Relaxed structures from a DFT study of the bcc Mo(110) / 12.5 B atoms per nm² / bcc Mo(110) junction

They can include metastable forms and reference structures, such as a clean host or a free molecule. Learned potentials proposed many of the starting structures, and made any amorphous part.

The stack (B7Mo78), relaxed in r2SCAN under constraints:
85
Lattice="7.7178 0 0 2.5726 7.2764 0 0 0 35" pbc="T T F"
Mo 3.859 0 6.5
Mo 1.286 0.91 6.5
Mo 6.431 1.819 6.5
Mo 3.859 2.729 6.5
Mo 1.286 3.638 6.5
Mo 6.431 4.548 6.5
Mo 3.859 5.457 6.5
Mo 9.004 6.367 6.5
Mo 0 0 8.728
Mo 5.145 0.91 8.728
Mo 2.573 1.819 8.728
Mo 7.718 2.729 8.728
Mo 5.145 3.638 8.728
Mo 2.573 4.548 8.728
Mo 7.718 5.457 8.728
Mo 5.145 6.367 8.728
Mo 3.86 0.002 10.948
Mo 1.283 0.91 10.961
Mo 6.432 1.826 10.957
Mo 3.86 2.734 10.957
Mo 1.287 3.636 10.958
Mo 6.436 4.541 10.962
Mo 3.854 5.453 10.957
Mo 9.003 6.365 10.96
Mo 5.149 0.934 13.149
Mo 5.141 6.342 13.144
Mo 7.712 0.011 13.174
Mo 2.579 1.818 13.186
Mo 7.73 2.738 13.192
Mo 5.151 3.644 13.224
Mo 2.558 4.524 13.183
Mo 7.713 5.446 13.19
Mo 3.787 5.465 15.299
Mo 6.42 7.273 15.254
Mo 6.505 1.832 15.366
Mo 1.366 3.658 15.367
Mo 8.932 6.395 15.442
Mo 1.257 0.849 15.455
Mo 3.93 2.705 15.612
Mo 6.404 4.506 15.628
B 5.209 6.283 16.776
B 5.03 0.955 16.86
B 5.797 2.58 17.508
B 2.714 3.177 17.455
B 3.681 6.566 17.482
Mo 8.206 2.931 17.712
Mo 2.568 1.004 17.83
Mo 1.951 5.195 17.82
Mo 7.104 0.605 17.888
Mo 4.529 4.481 17.871
Mo 7.154 6.14 17.889
B 6.559 4.032 18.469
B 4.905 1.079 18.556
Mo 3.115 3.359 19.941
Mo 5.878 2.505 19.968
Mo 3.32 6.165 20.038
Mo 8.336 4.306 20.132
Mo 3.379 0.684 20.211
Mo 0.717 1.53 20.174
Mo 5.79 5.264 20.215
Mo 8.476 6.976 20.174
Mo 7.137 0.67 22.346
Mo 4.576 1.588 22.349
Mo 1.99 2.491 22.335
Mo 7.121 3.395 22.348
Mo 4.539 4.287 22.315
Mo 2.003 5.195 22.324
Mo 7.142 6.116 22.387
Mo 4.549 7.029 22.376
Mo 3.271 0.662 24.571
Mo 0.698 1.571 24.571
Mo 5.844 2.481 24.571
Mo 3.271 3.39 24.571
Mo 8.416 4.3 24.571
Mo 5.844 5.209 24.571
Mo 3.271 6.119 24.571
Mo 8.416 7.029 24.571
Mo 7.13 0.662 26.799
Mo 4.557 1.571 26.799
Mo 1.985 2.481 26.799
Mo 7.13 3.39 26.799
Mo 4.557 4.3 26.799
Mo 1.985 5.209 26.799
Mo 7.13 6.119 26.799
Mo 4.557 7.029 26.799

The stack (B7Mo80), relaxed in r2SCAN under constraints:
87
Lattice="7.7178 0 0 2.5726 7.2764 0 0 0 35" pbc="T T F"
Mo 3.859 0 6.5
Mo 1.286 0.91 6.5
Mo 6.431 1.819 6.5
Mo 3.859 2.729 6.5
Mo 1.286 3.638 6.5
Mo 6.431 4.548 6.5
Mo 3.859 5.457 6.5
Mo 9.004 6.367 6.5
Mo 0 0 8.728
Mo 5.145 0.91 8.728
Mo 2.573 1.819 8.728
Mo 7.718 2.729 8.728
Mo 5.145 3.638 8.728
Mo 2.573 4.548 8.728
Mo 7.718 5.457 8.728
Mo 5.145 6.367 8.728
Mo 3.857 0.002 10.977
Mo 1.288 0.901 10.952
Mo 6.425 1.809 10.95
Mo 3.867 2.725 10.951
Mo 1.289 3.633 10.96
Mo 6.428 4.549 10.955
Mo 3.871 5.458 10.95
Mo 9.005 6.37 10.956
Mo 7.694 2.705 13.125
Mo 2.603 4.561 13.127
Mo 5.135 0.888 13.213
Mo 2.577 1.815 13.222
Mo 5.153 3.617 13.192
Mo 7.702 5.482 13.171
Mo 5.168 6.367 13.214
Mo 2.591 7.264 13.191
Mo 8.89 3.8 15.216
Mo 1.262 1.026 15.433
Mo 3.758 2.788 15.434
Mo 6.389 4.402 15.436
Mo 9.152 6.359 15.434
Mo 6.354 1.73 15.462
Mo 3.968 5.502 15.462
Mo 6.546 7.114 15.598
B 7.846 2.583 16.852
B 1.936 2.721 16.925
B 2.67 4.377 16.854
B 7.651 5.552 16.865
B 2.926 1.318 16.953
B 4.729 1.443 17.036
B 4.779 6.938 17.036
Mo 6.22 2.301 18.42
Mo 8.647 4.145 18.375
Mo 6.06 4.997 18.382
Mo 3.477 5.816 18.422
Mo 8.704 6.868 18.381
Mo 1.087 1.246 18.454
Mo 3.609 3.026 18.455
Mo 3.661 0.28 18.702
Mo 7.419 0.415 20.673
Mo 2.284 2.225 20.669
Mo 7.441 3.149 20.668
Mo 4.852 4.055 20.673
Mo 2.269 4.95 20.667
Mo 7.447 5.837 20.696
Mo 4.893 1.336 20.758
Mo 4.827 6.749 20.756
Mo 3.574 0.404 22.92
Mo 0.994 1.313 22.924
Mo 6.153 2.23 22.927
Mo 3.575 3.139 22.924
Mo 8.72 4.039 22.901
Mo 6.147 4.945 22.921
Mo 3.563 5.857 22.927
Mo 8.725 6.767 22.921
Mo 7.432 0.404 25.15
Mo 4.859 1.313 25.15
Mo 2.287 2.223 25.15
Mo 7.432 3.132 25.15
Mo 4.859 4.042 25.15
Mo 2.287 4.951 25.15
Mo 7.432 5.861 25.15
Mo 4.859 6.77 25.15
Mo 3.573 0.404 27.378
Mo 1 1.313 27.378
Mo 6.145 2.223 27.378
Mo 3.573 3.132 27.378
Mo 8.718 4.042 27.378
Mo 6.145 4.951 27.378
Mo 3.573 5.861 27.378
Mo 8.718 6.77 27.378

The stack (B7Mo77), relaxed in r2SCAN under constraints:
84
Lattice="7.7178 0 0 2.5726 7.2764 0 0 0 35" pbc="T T F"
Mo 3.859 0 6.5
Mo 1.286 0.91 6.5
Mo 6.431 1.819 6.5
Mo 3.859 2.729 6.5
Mo 1.286 3.638 6.5
Mo 6.431 4.548 6.5
Mo 3.859 5.457 6.5
Mo 9.004 6.367 6.5
Mo 0 0 8.728
Mo 5.145 0.91 8.728
Mo 2.573 1.819 8.728
Mo 7.718 2.729 8.728
Mo 5.145 3.638 8.728
Mo 2.573 4.548 8.728
Mo 7.718 5.457 8.728
Mo 5.145 6.367 8.728
Mo 3.886 0.01 10.931
Mo 1.281 0.94 10.945
Mo 8.985 3.617 10.932
Mo 3.85 5.465 10.903
Mo 8.983 6.388 10.944
Mo 6.424 1.829 11.038
Mo 3.885 2.71 10.974
Mo 6.446 4.531 10.961
Mo 2.545 4.534 13.047
Mo 5.158 6.413 13.039
Mo 2.59 7.233 13.129
Mo 2.635 1.842 13.163
Mo 5.114 3.759 13.237
Mo 7.708 5.385 13.154
Mo 5.147 0.846 13.444
Mo 7.724 2.675 13.435
B 3.699 5.701 14.605
B 6.887 1.095 15.072
B 7.563 4.215 15.228
Mo 1.419 0.688 15.339
B 3.695 1.33 15.322
Mo 9.17 6.12 15.357
Mo 6.066 5.942 15.546
Mo 5.603 2.837 15.574
Mo 2.916 3.555 15.568
B 5.185 0.517 15.848
B 7.974 2.566 15.805
B 3.635 5.831 16.273
Mo 7.057 0.959 17.438
Mo 7.123 3.744 17.649
Mo 4.449 1.82 17.753
Mo 1.863 2.614 17.751
Mo 4.577 4.478 17.82
Mo 7.241 6.424 17.804
Mo 2.051 5.386 17.867
Mo 4.566 7.173 17.871
Mo 5.86 2.679 19.933
Mo 3.275 0.889 20.003
Mo 0.677 1.794 19.955
Mo 3.266 3.588 20.022
Mo 8.411 4.509 19.995
Mo 5.87 5.415 20.019
Mo 3.269 6.346 19.993
Mo 8.431 7.258 19.979
Mo 7.13 0.882 22.199
Mo 4.565 1.789 22.214
Mo 1.98 2.693 22.221
Mo 7.135 3.604 22.213
Mo 4.561 4.511 22.203
Mo 1.984 5.425 22.222
Mo 7.135 6.338 22.221
Mo 4.562 7.249 22.215
Mo 3.273 0.879 24.442
Mo 0.7 1.789 24.442
Mo 5.845 2.698 24.442
Mo 3.273 3.608 24.442
Mo 8.418 4.518 24.442
Mo 5.845 5.427 24.442
Mo 3.273 6.337 24.442
Mo 8.418 7.246 24.442
Mo 7.132 0.879 26.67
Mo 4.559 1.789 26.67
Mo 1.986 2.698 26.67
Mo 7.132 3.608 26.67
Mo 4.559 4.518 26.67
Mo 1.986 5.427 26.67
Mo 7.132 6.337 26.67
Mo 4.559 7.246 26.67

One of the parted halves (B7Mo40), relaxed in r2SCAN with the first 16 atoms held:
47
Lattice="7.7178 0 0 2.5726 7.2764 0 0 0 35" pbc="T T F"
Mo 3.859 0 6.5
Mo 1.286 0.91 6.5
Mo 6.431 1.819 6.5
Mo 3.859 2.729 6.5
Mo 1.286 3.638 6.5
Mo 6.431 4.548 6.5
Mo 3.859 5.457 6.5
Mo 9.004 6.367 6.5
Mo 0 0 8.728
Mo 5.145 0.91 8.728
Mo 2.573 1.819 8.728
Mo 7.718 2.729 8.728
Mo 5.145 3.638 8.728
Mo 2.573 4.548 8.728
Mo 7.718 5.457 8.728
Mo 5.145 6.367 8.728
Mo 1.287 0.91 10.935
Mo 6.431 1.822 10.955
Mo 3.864 2.743 10.956
Mo 1.29 3.641 10.966
Mo 6.432 4.548 10.959
Mo 3.855 5.455 10.966
Mo 8.999 6.353 10.956
Mo 6.431 7.274 10.955
Mo 5.145 0.91 13.175
Mo 2.634 1.857 13.157
Mo 7.74 2.766 13.154
Mo 5.149 3.656 13.211
Mo 7.714 5.44 13.211
Mo 5.123 6.33 13.155
Mo 10.229 7.239 13.157
Mo 2.573 4.548 13.304
Mo 1.286 0.909 15.066
Mo 6.436 1.949 15.346
Mo 6.432 4.548 15.342
Mo 6.427 7.147 15.346
Mo 3.846 2.665 15.541
Mo 8.956 3.618 15.51
Mo 3.906 5.478 15.51
Mo 9.017 6.431 15.541
B 5.145 0.91 16.895
B 2.155 0.028 16.975
B 8.136 1.789 16.975
B 2.118 1.994 16.996
B 3.028 7.103 16.996
B 6.805 0.762 17.235
B 3.485 1.057 17.235

One of the parted halves (B6Mo40), relaxed in r2SCAN with the first 16 atoms held:
46
Lattice="7.7178 0 0 2.5726 7.2764 0 0 0 35" pbc="T T F"
Mo 3.859 0 6.5
Mo 1.286 0.91 6.5
Mo 6.431 1.819 6.5
Mo 3.859 2.729 6.5
Mo 1.286 3.638 6.5
Mo 6.431 4.548 6.5
Mo 3.859 5.457 6.5
Mo 9.004 6.367 6.5
Mo 0 0 8.728
Mo 5.145 0.91 8.728
Mo 2.573 1.819 8.728
Mo 7.718 2.729 8.728
Mo 5.145 3.638 8.728
Mo 2.573 4.548 8.728
Mo 7.718 5.457 8.728
Mo 5.145 6.367 8.728
Mo 1.287 0.91 10.942
Mo 3.861 0 10.957
Mo 6.428 1.817 10.957
Mo 3.861 2.73 10.952
Mo 1.287 3.64 10.957
Mo 6.432 4.548 10.973
Mo 3.856 5.454 10.957
Mo 9.004 6.366 10.953
Mo 5.144 0.909 13.185
Mo 2.596 1.836 13.186
Mo 7.726 2.716 13.201
Mo 5.152 3.644 13.186
Mo 2.572 4.547 13.188
Mo 7.711 5.451 13.186
Mo 5.137 6.378 13.201
Mo 10.267 7.259 13.186
Mo 1.287 0.909 15.349
Mo 6.355 1.926 15.379
Mo 8.924 3.745 15.38
Mo 6.431 4.547 15.423
Mo 3.937 5.349 15.38
Mo 6.506 7.166 15.378
Mo 3.729 2.636 15.46
Mo 9.133 6.459 15.46
B 7.983 2.352 16.834
B 4.881 6.742 16.834
B 7.343 0.746 16.913
B 2.949 1.072 16.912
B 1.994 2.422 16.912
B 3.153 6.674 16.913

One of the parted halves (BMo40), relaxed in r2SCAN with the first 16 atoms held:
41
Lattice="7.7178 0 0 2.5726 7.2764 0 0 0 35" pbc="T T F"
Mo 5.694 0.13 25.18
Mo 3.121 1.04 25.18
Mo 8.266 1.949 25.18
Mo 5.694 2.859 25.18
Mo 3.121 3.769 25.18
Mo 8.266 4.678 25.18
Mo 5.694 5.588 25.18
Mo 3.121 6.497 25.18
Mo 1.835 0.13 27.408
Mo 6.98 1.04 27.408
Mo 4.407 1.949 27.408
Mo 1.835 2.859 27.408
Mo 6.98 3.769 27.408
Mo 4.407 4.678 27.408
Mo 9.553 5.588 27.408
Mo 6.98 6.497 27.408
B 5.696 5.585 17.334
Mo 1.88 0.064 18.477
Mo 6.933 3.834 18.477
Mo 6.992 1.052 18.596
Mo 4.408 1.949 18.578
Mo 1.823 2.847 18.596
Mo 4.344 4.63 18.598
Mo 9.553 5.587 18.582
Mo 7.045 6.546 18.598
Mo 5.731 0.158 20.749
Mo 3.124 1.036 20.705
Mo 8.266 1.949 20.676
Mo 5.692 2.863 20.705
Mo 3.083 3.74 20.749
Mo 8.264 4.682 20.703
Mo 5.694 5.588 20.734
Mo 3.125 6.493 20.702
Mo 1.834 0.133 22.946
Mo 6.979 1.038 22.95
Mo 1.836 2.861 22.95
Mo 6.982 3.767 22.946
Mo 4.408 1.95 22.96
Mo 4.405 4.676 22.95
Mo 9.553 5.588 22.96
Mo 6.982 6.499 22.951

One of the parted halves (B7Mo48), relaxed in r2SCAN with the first 16 atoms held:
55
Lattice="7.7178 0 0 2.5726 7.2764 0 0 0 35" pbc="T T F"
Mo 3.859 0 6.5
Mo 1.286 0.91 6.5
Mo 6.431 1.819 6.5
Mo 3.859 2.729 6.5
Mo 1.286 3.638 6.5
Mo 6.431 4.548 6.5
Mo 3.859 5.457 6.5
Mo 9.004 6.367 6.5
Mo 0 0 8.728
Mo 5.145 0.91 8.728
Mo 2.573 1.819 8.728
Mo 7.718 2.729 8.728
Mo 5.145 3.638 8.728
Mo 2.573 4.548 8.728
Mo 7.718 5.457 8.728
Mo 5.145 6.367 8.728
Mo 6.437 1.82 10.948
Mo 3.857 5.454 10.948
Mo 6.432 7.275 10.944
Mo 1.286 0.914 10.968
Mo 3.855 2.73 10.968
Mo 1.287 3.638 10.953
Mo 6.433 4.543 10.965
Mo 9.008 6.363 10.965
Mo 5.149 0.907 13.128
Mo 5.149 6.364 13.128
Mo 2.573 1.819 13.227
Mo 7.731 2.732 13.168
Mo 5.154 3.62 13.209
Mo 2.567 4.537 13.168
Mo 7.718 5.457 13.202
Mo 2.587 7.262 13.211
Mo 6.42 1.786 15.205
Mo 3.896 5.458 15.205
Mo 6.438 7.269 15.206
Mo 8.97 3.688 15.274
Mo 6.41 4.578 15.799
Mo 8.985 6.4 15.797
Mo 1.25 0.974 15.854
Mo 3.813 2.787 15.855
B 5.064 1.003 16.832
B 7.624 2.768 16.81
B 2.568 4.652 16.809
B 5.086 6.475 16.831
B 3.214 0.915 17.189
B 5.793 2.73 17.165
B 3.216 6.366 17.164
Mo 1.906 2.766 17.927
Mo 7.119 6.303 17.899
Mo 7.08 0.885 17.952
Mo 4.523 4.535 17.952
Mo 7.101 3.791 18.641
Mo 9.5 5.485 18.641
Mo 1.84 0.103 18.722
Mo 4.437 1.941 18.723

One of the parted halves (Mo32), relaxed in r2SCAN with the first 16 atoms held:
32
Lattice="7.7178 0 0 2.5726 7.2764 0 0 0 35" pbc="T T F"
Mo 5.694 0.13 25.18
Mo 3.121 1.04 25.18
Mo 8.266 1.949 25.18
Mo 5.694 2.859 25.18
Mo 3.121 3.769 25.18
Mo 8.266 4.678 25.18
Mo 5.694 5.588 25.18
Mo 3.121 6.497 25.18
Mo 1.835 0.13 27.408
Mo 6.98 1.04 27.408
Mo 4.407 1.949 27.408
Mo 1.835 2.859 27.408
Mo 6.98 3.769 27.408
Mo 4.407 4.678 27.408
Mo 9.553 5.588 27.408
Mo 6.98 6.497 27.408
Mo 5.693 0.13 20.816
Mo 3.121 1.04 20.816
Mo 8.265 1.949 20.816
Mo 5.694 2.859 20.816
Mo 3.12 3.769 20.816
Mo 8.267 4.678 20.816
Mo 5.693 5.587 20.816
Mo 3.121 6.498 20.816
Mo 1.835 0.131 22.948
Mo 6.979 1.04 22.948
Mo 4.408 1.95 22.948
Mo 1.834 2.859 22.948
Mo 6.98 3.769 22.947
Mo 4.407 4.678 22.948
Mo 9.553 5.588 22.948
Mo 6.979 6.497 22.948

One of the parted halves (B7Mo40), relaxed in r2SCAN with the first 16 atoms held:
47
Lattice="7.7178 0 0 2.5726 7.2764 0 0 0 35" pbc="T T F"
Mo 3.859 0 6.5
Mo 1.286 0.91 6.5
Mo 6.431 1.819 6.5
Mo 3.859 2.729 6.5
Mo 1.286 3.638 6.5
Mo 6.431 4.548 6.5
Mo 3.859 5.457 6.5
Mo 9.004 6.367 6.5
Mo 0 0 8.728
Mo 5.145 0.91 8.728
Mo 2.573 1.819 8.728
Mo 7.718 2.729 8.728
Mo 5.145 3.638 8.728
Mo 2.573 4.548 8.728
Mo 7.718 5.457 8.728
Mo 5.145 6.367 8.728
Mo 1.287 0.909 10.937
Mo 6.435 1.819 10.96
Mo 3.858 2.734 10.955
Mo 9.002 3.64 10.961
Mo 6.434 4.543 10.965
Mo 3.856 5.456 10.964
Mo 9.007 6.364 10.953
Mo 6.432 7.273 10.951
Mo 5.15 0.91 13.153
Mo 2.599 1.841 13.188
Mo 7.755 2.727 13.193
Mo 5.161 3.645 13.209
Mo 2.569 4.559 13.215
Mo 7.719 5.439 13.191
Mo 5.113 6.357 13.158
Mo 10.267 7.268 13.216
Mo 6.435 7.115 15.261
Mo 1.332 0.932 15.362
Mo 6.41 1.956 15.372
Mo 8.94 3.771 15.422
Mo 6.425 4.548 15.432
Mo 3.921 5.371 15.401
Mo 3.778 2.689 15.506
Mo 9.098 6.522 15.556
B 4.931 1.042 16.653
B 2.063 2.397 16.935
B 8.067 2.357 16.891
B 4.863 6.768 16.856
B 7.367 0.81 17.018
B 3.128 1.052 16.996
B 3.148 6.714 16.957

One of the parted halves (Mo40), relaxed in r2SCAN with the first 16 atoms held:
40
Lattice="7.7178 0 0 2.5726 7.2764 0 0 0 35" pbc="T T F"
Mo 5.694 0.13 25.18
Mo 3.121 1.04 25.18
Mo 8.266 1.949 25.18
Mo 5.694 2.859 25.18
Mo 3.121 3.769 25.18
Mo 8.266 4.678 25.18
Mo 5.694 5.588 25.18
Mo 3.121 6.497 25.18
Mo 1.835 0.13 27.408
Mo 6.98 1.04 27.408
Mo 4.407 1.949 27.408
Mo 1.835 2.859 27.408
Mo 6.98 3.769 27.408
Mo 4.407 4.678 27.408
Mo 9.553 5.588 27.408
Mo 6.98 6.497 27.408
Mo 1.835 0.13 18.593
Mo 6.979 1.04 18.593
Mo 4.407 1.949 18.593
Mo 1.834 2.859 18.593
Mo 6.98 3.769 18.593
Mo 4.407 4.678 18.593
Mo 9.552 5.587 18.593
Mo 6.979 6.497 18.592
Mo 5.693 0.13 20.709
Mo 3.121 1.04 20.708
Mo 8.265 1.949 20.709
Mo 5.693 2.859 20.709
Mo 3.12 3.768 20.709
Mo 8.266 4.678 20.708
Mo 5.693 5.587 20.709
Mo 3.121 6.497 20.709
Mo 1.835 0.13 22.95
Mo 6.979 1.039 22.95
Mo 4.408 1.95 22.95
Mo 1.834 2.859 22.95
Mo 6.98 3.769 22.95
Mo 4.407 4.678 22.95
Mo 9.553 5.588 22.95
Mo 6.979 6.497 22.95

One of the parted halves (B4Mo32), relaxed in r2SCAN with the first 16 atoms held:
36
Lattice="7.7178 0 0 2.5726 7.2764 0 0 0 35" pbc="T T F"
Mo 3.859 0 6.5
Mo 1.286 0.91 6.5
Mo 6.431 1.819 6.5
Mo 3.859 2.729 6.5
Mo 1.286 3.638 6.5
Mo 6.431 4.548 6.5
Mo 3.859 5.457 6.5
Mo 9.004 6.367 6.5
Mo 0 0 8.728
Mo 5.145 0.91 8.728
Mo 2.573 1.819 8.728
Mo 7.718 2.729 8.728
Mo 5.145 3.638 8.728
Mo 2.573 4.548 8.728
Mo 7.718 5.457 8.728
Mo 5.145 6.367 8.728
Mo 6.421 1.802 10.936
Mo 3.869 2.744 10.936
Mo 3.871 5.485 10.937
Mo 8.992 6.339 10.938
Mo 3.86 0.015 10.975
Mo 1.298 0.915 10.974
Mo 8.991 3.632 10.973
Mo 6.43 4.533 10.973
Mo 7.484 0.067 13.117
Mo 5.046 0.989 13.119
Mo 5.244 3.559 13.12
Mo 2.809 4.48 13.116
Mo 2.509 1.781 13.218
Mo 7.775 2.768 13.214
Mo 7.726 5.507 13.194
Mo 5.139 6.315 13.192
B 1.461 0.404 14.507
B 8.833 4.138 14.503
B 9.469 5.688 14.612
B 3.396 6.132 14.613

One of the parted halves (B3Mo32), relaxed in r2SCAN with the first 16 atoms held:
35
Lattice="7.7178 0 0 2.5726 7.2764 0 0 0 35" pbc="T T F"
Mo 3.859 0 6.5
Mo 1.286 0.91 6.5
Mo 6.431 1.819 6.5
Mo 3.859 2.729 6.5
Mo 1.286 3.638 6.5
Mo 6.431 4.548 6.5
Mo 3.859 5.457 6.5
Mo 9.004 6.367 6.5
Mo 0 0 8.728
Mo 5.145 0.91 8.728
Mo 2.573 1.819 8.728
Mo 7.718 2.729 8.728
Mo 5.145 3.638 8.728
Mo 2.573 4.548 8.728
Mo 7.718 5.457 8.728
Mo 5.145 6.367 8.728
Mo 3.846 0.016 10.928
Mo 6.409 4.522 10.923
Mo 9.038 6.381 10.926
Mo 1.297 0.92 10.962
Mo 6.427 1.813 10.98
Mo 3.848 2.724 10.96
Mo 9.001 3.638 10.985
Mo 3.862 5.457 10.98
Mo 7.598 5.629 12.976
Mo 2.656 1.698 13.073
Mo 5.186 3.62 13.141
Mo 2.576 7.231 13.142
Mo 5.209 0.955 13.189
Mo 7.839 2.728 13.249
Mo 2.535 4.433 13.248
Mo 5.085 6.319 13.191
B 6.769 4.234 14.464
B 9.192 5.941 14.466
B 8.452 4.419 14.615

One of the parted halves (B4Mo48), relaxed in r2SCAN with the first 16 atoms held:
52
Lattice="7.7178 0 0 2.5726 7.2764 0 0 0 35" pbc="T T F"
Mo 5.694 0.13 25.18
Mo 3.121 1.04 25.18
Mo 8.266 1.949 25.18
Mo 5.694 2.859 25.18
Mo 3.121 3.769 25.18
Mo 8.266 4.678 25.18
Mo 5.694 5.588 25.18
Mo 3.121 6.497 25.18
Mo 1.835 0.13 27.408
Mo 6.98 1.04 27.408
Mo 4.407 1.949 27.408
Mo 1.835 2.859 27.408
Mo 6.98 3.769 27.408
Mo 4.407 4.678 27.408
Mo 9.553 5.588 27.408
Mo 6.98 6.497 27.408
B 3.938 5.329 14.841
B 4.895 6.742 14.84
B 2.264 5.25 14.941
B 6.572 6.82 14.948
Mo 5.647 0.108 16.236
Mo 8.323 4.723 16.226
Mo 3.074 1.034 16.264
Mo 8.225 2.078 16.327
Mo 5.734 2.738 16.319
Mo 3.176 3.764 16.269
Mo 5.686 5.357 16.349
Mo 3.137 6.724 16.341
Mo 1.868 0.137 18.513
Mo 6.999 1.045 18.506
Mo 4.429 1.952 18.468
Mo 1.817 2.859 18.465
Mo 6.967 3.769 18.508
Mo 4.378 4.673 18.516
Mo 9.545 5.582 18.472
Mo 6.994 6.507 18.476
Mo 5.695 0.13 20.713
Mo 3.125 1.043 20.716
Mo 8.264 1.95 20.717
Mo 5.7 2.861 20.717
Mo 3.121 3.769 20.717
Mo 8.27 4.681 20.713
Mo 5.692 5.585 20.735
Mo 3.126 6.503 20.736
Mo 1.833 0.133 22.95
Mo 6.978 1.043 22.955
Mo 4.408 1.947 22.953
Mo 1.837 2.863 22.953
Mo 6.984 3.767 22.955
Mo 4.411 4.677 22.95
Mo 9.553 5.59 22.953
Mo 6.982 6.496 22.952

One of the parted halves (Mo32), relaxed in r2SCAN with the first 16 atoms held:
32
Lattice="7.7178 0 0 2.5726 7.2764 0 0 0 35" pbc="T T F"
Mo 3.859 0 6.5
Mo 1.286 0.91 6.5
Mo 6.431 1.819 6.5
Mo 3.859 2.729 6.5
Mo 1.286 3.638 6.5
Mo 6.431 4.548 6.5
Mo 3.859 5.457 6.5
Mo 9.004 6.367 6.5
Mo 0 0 8.728
Mo 5.145 0.91 8.728
Mo 2.573 1.819 8.728
Mo 7.718 2.729 8.728
Mo 5.145 3.638 8.728
Mo 2.573 4.548 8.728
Mo 7.718 5.457 8.728
Mo 5.145 6.367 8.728
Mo 3.858 0 10.96
Mo 1.287 0.91 10.96
Mo 6.431 1.819 10.96
Mo 3.86 2.729 10.96
Mo 1.286 3.637 10.96
Mo 6.432 4.548 10.96
Mo 3.858 5.457 10.96
Mo 9.005 6.367 10.96
Mo 0.001 0 13.092
Mo 5.144 0.909 13.092
Mo 2.573 1.82 13.092
Mo 7.717 2.728 13.091
Mo 5.146 3.639 13.092
Mo 2.572 4.546 13.092
Mo 7.719 5.458 13.091
Mo 5.144 6.366 13.092

One of the parted halves (B7Mo48), relaxed in r2SCAN with the first 16 atoms held:
55
Lattice="7.7178 0 0 2.5726 7.2764 0 0 0 35" pbc="T T F"
Mo 5.694 0.13 25.18
Mo 3.121 1.04 25.18
Mo 8.266 1.949 25.18
Mo 5.694 2.859 25.18
Mo 3.121 3.769 25.18
Mo 8.266 4.678 25.18
Mo 5.694 5.588 25.18
Mo 3.121 6.497 25.18
Mo 1.835 0.13 27.408
Mo 6.98 1.04 27.408
Mo 4.407 1.949 27.408
Mo 1.835 2.859 27.408
Mo 6.98 3.769 27.408
Mo 4.407 4.678 27.408
Mo 9.553 5.588 27.408
Mo 6.98 6.497 27.408
Mo 6.436 1.791 15.206
Mo 3.875 5.437 15.206
Mo 6.463 7.223 15.223
Mo 8.938 3.725 15.284
Mo 1.21 1.02 15.976
Mo 3.78 2.838 15.977
Mo 6.416 4.649 16
Mo 8.915 6.416 16.001
B 5.071 0.995 16.754
B 7.638 2.782 16.756
B 2.54 4.636 16.758
B 5.083 6.461 16.755
B 3.207 0.919 17.086
B 5.784 2.726 17.091
B 3.217 6.367 17.09
Mo 7.028 0.954 18.083
Mo 1.849 2.837 18.106
Mo 4.47 4.603 18.084
Mo 7.033 6.421 18.142
Mo 1.85 0.13 18.702
Mo 4.403 1.934 18.703
Mo 7.004 3.754 18.682
Mo 9.56 5.56 18.683
Mo 5.683 0.146 20.697
Mo 8.27 1.948 20.704
Mo 5.706 2.874 20.746
Mo 3.122 3.765 20.705
Mo 8.267 4.676 20.74
Mo 5.683 5.604 20.697
Mo 3.103 6.49 20.747
Mo 3.116 1.046 20.786
Mo 6.978 1.04 22.94
Mo 1.831 2.864 22.947
Mo 4.408 4.68 22.941
Mo 6.981 6.496 22.943
Mo 1.832 0.131 22.967
Mo 4.409 1.952 22.967
Mo 6.982 3.773 22.953
Mo 9.547 5.588 22.953

One of the parted halves (B4Mo32), relaxed in r2SCAN with the first 16 atoms held:
36
Lattice="7.7178 0 0 2.5726 7.2764 0 0 0 35" pbc="T T F"
Mo 3.859 0 6.5
Mo 1.286 0.91 6.5
Mo 6.431 1.819 6.5
Mo 3.859 2.729 6.5
Mo 1.286 3.638 6.5
Mo 6.431 4.548 6.5
Mo 3.859 5.457 6.5
Mo 9.004 6.367 6.5
Mo 0 0 8.728
Mo 5.145 0.91 8.728
Mo 2.573 1.819 8.728
Mo 7.718 2.729 8.728
Mo 5.145 3.638 8.728
Mo 2.573 4.548 8.728
Mo 7.718 5.457 8.728
Mo 5.145 6.367 8.728
Mo 3.877 0.005 10.938
Mo 3.844 2.728 10.935
Mo 8.971 3.632 10.936
Mo 9.035 6.368 10.94
Mo 1.302 0.907 10.973
Mo 6.414 1.82 10.977
Mo 6.427 4.54 10.976
Mo 3.867 5.466 10.969
Mo 5.103 1.038 13.111
Mo 2.604 1.696 13.127
Mo 2.56 4.293 13.108
Mo 7.737 5.695 13.122
Mo 7.77 2.708 13.191
Mo 5.2 3.701 13.225
Mo 5.101 6.341 13.205
Mo 10.242 7.268 13.198
B 6.86 4.204 14.509
B 3.461 5.761 14.492
B 8.533 4.285 14.612
B 9.501 5.686 14.612
